Relaxed structures: P63/mmc Ti2InN(0001) on Fm-3m TiN(100)

8 cells of Ti2InN(0001) on 7 of TiN(100), with [11-20] along [011]; the film is strained by −1.3% and −2.4% in the plane and +1.3% along its normal. The learned potential PET-MAD placed the film on the substrate, for up to three pairs of terminations. DFT then relaxed up to 6 Å on each side of the interface, with the rest of the substrate held and the rest of the film rigid, and the same atoms of each slab alone.

The interface (16 In, 58 N and 74 Ti atoms), relaxed in r2SCAN+rVV10:
148
Lattice="2.9929 0 0 0 20.9503 0 0 0 38.4" pbc="T T F"
N 0.001 0 6.903
N 0.001 2.993 6.903
N 0.001 5.985 6.903
N 0.001 8.978 6.903
N 0.001 11.971 6.903
N 0.001 14.964 6.903
N 0.001 17.957 6.903
Ti 1.496 1.494 7.086
Ti 1.496 4.487 7.086
Ti 1.496 7.48 7.086
Ti 1.496 10.473 7.086
Ti 1.496 13.466 7.086
Ti 1.496 16.459 7.086
Ti 1.496 19.451 7.086
Ti 2.991 -0.002 9.087
N 1.496 1.495 9.066
Ti 2.991 2.991 9.087
N 1.496 4.488 9.066
Ti 2.991 5.984 9.087
N 1.496 7.481 9.066
Ti 2.991 8.977 9.087
N 1.496 10.473 9.066
Ti 2.991 11.97 9.087
N 1.496 13.466 9.066
Ti 2.991 14.962 9.087
N 1.496 16.459 9.066
Ti 2.991 17.955 9.087
N 1.496 19.452 9.066
N 2.992 -0.001 11.196
Ti 1.494 1.496 11.167
N 2.992 2.992 11.196
Ti 1.494 4.489 11.167
N 2.992 5.984 11.196
Ti 1.494 7.482 11.167
N 2.992 8.977 11.196
Ti 1.494 10.475 11.167
N 2.992 11.97 11.196
Ti 1.494 13.468 11.167
N 2.992 14.963 11.196
Ti 1.494 16.461 11.167
N 2.992 17.956 11.196
Ti 1.494 19.454 11.167
N 1.495 1.492 13.317
Ti 2.991 2.996 13.327
N 1.495 4.489 13.271
Ti 2.991 5.979 13.296
N 1.494 7.483 13.262
Ti 2.991 8.982 13.284
N 1.495 10.473 13.252
Ti 2.991 11.968 13.285
N 1.495 13.466 13.264
Ti 2.991 14.966 13.291
N 1.495 16.461 13.272
Ti 2.991 17.957 13.329
N 1.495 19.457 13.326
Ti 2.991 20.946 13.367
N 2.991 6.008 15.348
N 2.991 8.987 15.347
Ti 1.495 10.465 15.35
N 2.991 11.958 15.343
N 2.991 14.937 15.347
Ti 1.495 1.491 15.394
N 2.991 2.996 15.416
Ti 1.495 4.506 15.38
Ti 1.495 7.506 15.352
Ti 1.495 13.442 15.364
Ti 1.495 16.436 15.381
N 2.991 17.955 15.407
Ti 1.494 19.467 15.435
N 2.991 0.003 15.49
Ti 2.991 6.065 17.341
Ti 2.991 11.914 17.342
Ti 2.991 3.179 17.44
Ti 2.991 9.027 17.359
Ti 2.991 14.874 17.355
Ti 2.991 17.789 17.422
N 1.495 4.626 17.538
N 1.494 10.467 17.519
N 1.495 16.326 17.534
Ti 2.991 0.005 17.584
N 1.494 7.543 17.836
N 1.495 13.394 17.758
N 1.494 19.401 18.115
N 1.494 1.593 18.321
Ti 1.494 5.007 19.64
Ti 1.494 10.479 19.615
Ti 1.494 15.989 19.622
Ti 2.991 7.735 19.684
Ti 2.991 13.267 19.675
Ti 2.991 2.369 19.832
Ti 2.991 18.627 19.807
Ti 1.494 0.004 19.869
N 1.494 8.692 20.797
N 1.494 14.081 20.825
N 1.494 3.395 20.912
N 2.991 5.996 20.869
N 2.991 11.36 20.851
N 2.991 16.706 20.902
N 2.991 0.827 21.096
N 1.494 19.259 21.08
Ti 2.991 9.561 21.939
Ti 1.494 12.238 21.935
Ti 2.991 4.315 22.017
Ti 1.494 6.922 21.954
Ti 2.991 14.896 21.96
Ti 1.494 1.744 22.142
Ti 1.494 17.479 22.053
Ti 2.991 20.082 22.161
In 1.494 0.01 24.436
In 2.99 2.629 24.436
In 1.494 5.247 24.436
In 2.99 7.866 24.436
In 1.494 10.485 24.436
In 2.99 13.104 24.436
In 1.494 15.723 24.436
In 2.99 18.341 24.436
Ti 1.495 1.753 26.805
Ti 2.992 4.372 26.805
Ti 1.495 6.99 26.805
Ti 2.992 9.609 26.805
Ti 1.495 12.228 26.805
Ti 2.992 14.847 26.805
Ti 1.495 17.466 26.805
Ti 2.992 20.084 26.805
N 2.992 0.879 27.941
N 1.496 3.498 27.941
N 2.992 6.116 27.941
N 1.496 8.735 27.941
N 2.992 11.354 27.941
N 1.496 13.973 27.941
N 2.992 16.591 27.941
N 1.496 19.21 27.941
Ti 1.497 0.003 29.072
Ti 0.001 2.622 29.072
Ti 1.497 5.241 29.072
Ti 0.001 7.859 29.072
Ti 1.497 10.478 29.072
Ti 0.001 13.097 29.072
Ti 1.497 15.716 29.072
Ti 0.001 18.335 29.072
In 1.506 1.753 31.546
In 0.009 4.372 31.546
In 1.506 6.991 31.546
In 0.009 9.609 31.546
In 1.506 12.228 31.546
In 0.009 14.847 31.546
In 1.506 17.466 31.546
In 0.009 20.084 31.546

The strained slab of P63/mmc Ti2InN(0001) alone (16 In, 16 N and 32 Ti atoms), relaxed in r2SCAN+rVV10:
64
Lattice="2.9929 0 0 0 20.9503 0 0 0 25.6" pbc="T T F"
Ti 0.002 2.596 6.906
Ti 1.498 5.214 6.906
Ti 0.002 7.833 6.906
Ti 1.498 10.452 6.906
Ti 0.002 13.072 6.906
Ti 1.498 15.69 6.906
Ti 0.002 18.308 6.906
Ti 1.498 20.927 6.906
N 0.002 0.853 8.029
N 1.498 3.471 8.029
N 0.002 6.09 8.029
N 1.498 8.709 8.028
N 0.002 11.328 8.028
N 1.498 13.947 8.029
N 0.002 16.565 8.029
N 1.498 19.184 8.028
Ti 1.498 1.727 9.154
Ti 0.002 4.346 9.154
Ti 1.498 6.965 9.154
Ti 0.002 9.584 9.154
Ti 1.498 12.203 9.154
Ti 0.002 14.821 9.154
Ti 1.498 17.44 9.154
Ti 0.002 20.059 9.154
In 0.001 2.606 11.557
In 1.498 5.225 11.557
In 0.001 7.843 11.557
In 1.498 10.462 11.557
In 0.001 13.081 11.557
In 1.498 15.7 11.557
In 0.001 18.319 11.557
In 1.498 20.937 11.557
Ti 1.499 1.73 13.926
Ti 0.003 4.349 13.926
Ti 1.499 6.968 13.926
Ti 0.003 9.586 13.926
Ti 1.499 12.205 13.926
Ti 0.003 14.824 13.926
Ti 1.499 17.443 13.926
Ti 0.003 20.062 13.926
N 0.003 0.856 15.062
N 1.499 3.475 15.062
N 0.003 6.093 15.062
N 1.499 8.712 15.062
N 0.003 11.331 15.062
N 1.499 13.95 15.062
N 0.003 16.569 15.062
N 1.499 19.188 15.062
Ti 0.004 2.599 16.192
Ti 1.501 5.218 16.192
Ti 0.004 7.837 16.192
Ti 1.501 10.455 16.192
Ti 0.004 13.074 16.192
Ti 1.501 15.693 16.192
Ti 0.004 18.312 16.192
Ti 1.501 20.931 16.192
In 1.51 1.73 18.667
In 0.013 4.349 18.667
In 1.51 6.968 18.667
In 0.013 9.587 18.667
In 1.51 12.205 18.667
In 0.013 14.824 18.667
In 1.51 17.443 18.667
In 0.013 20.062 18.667
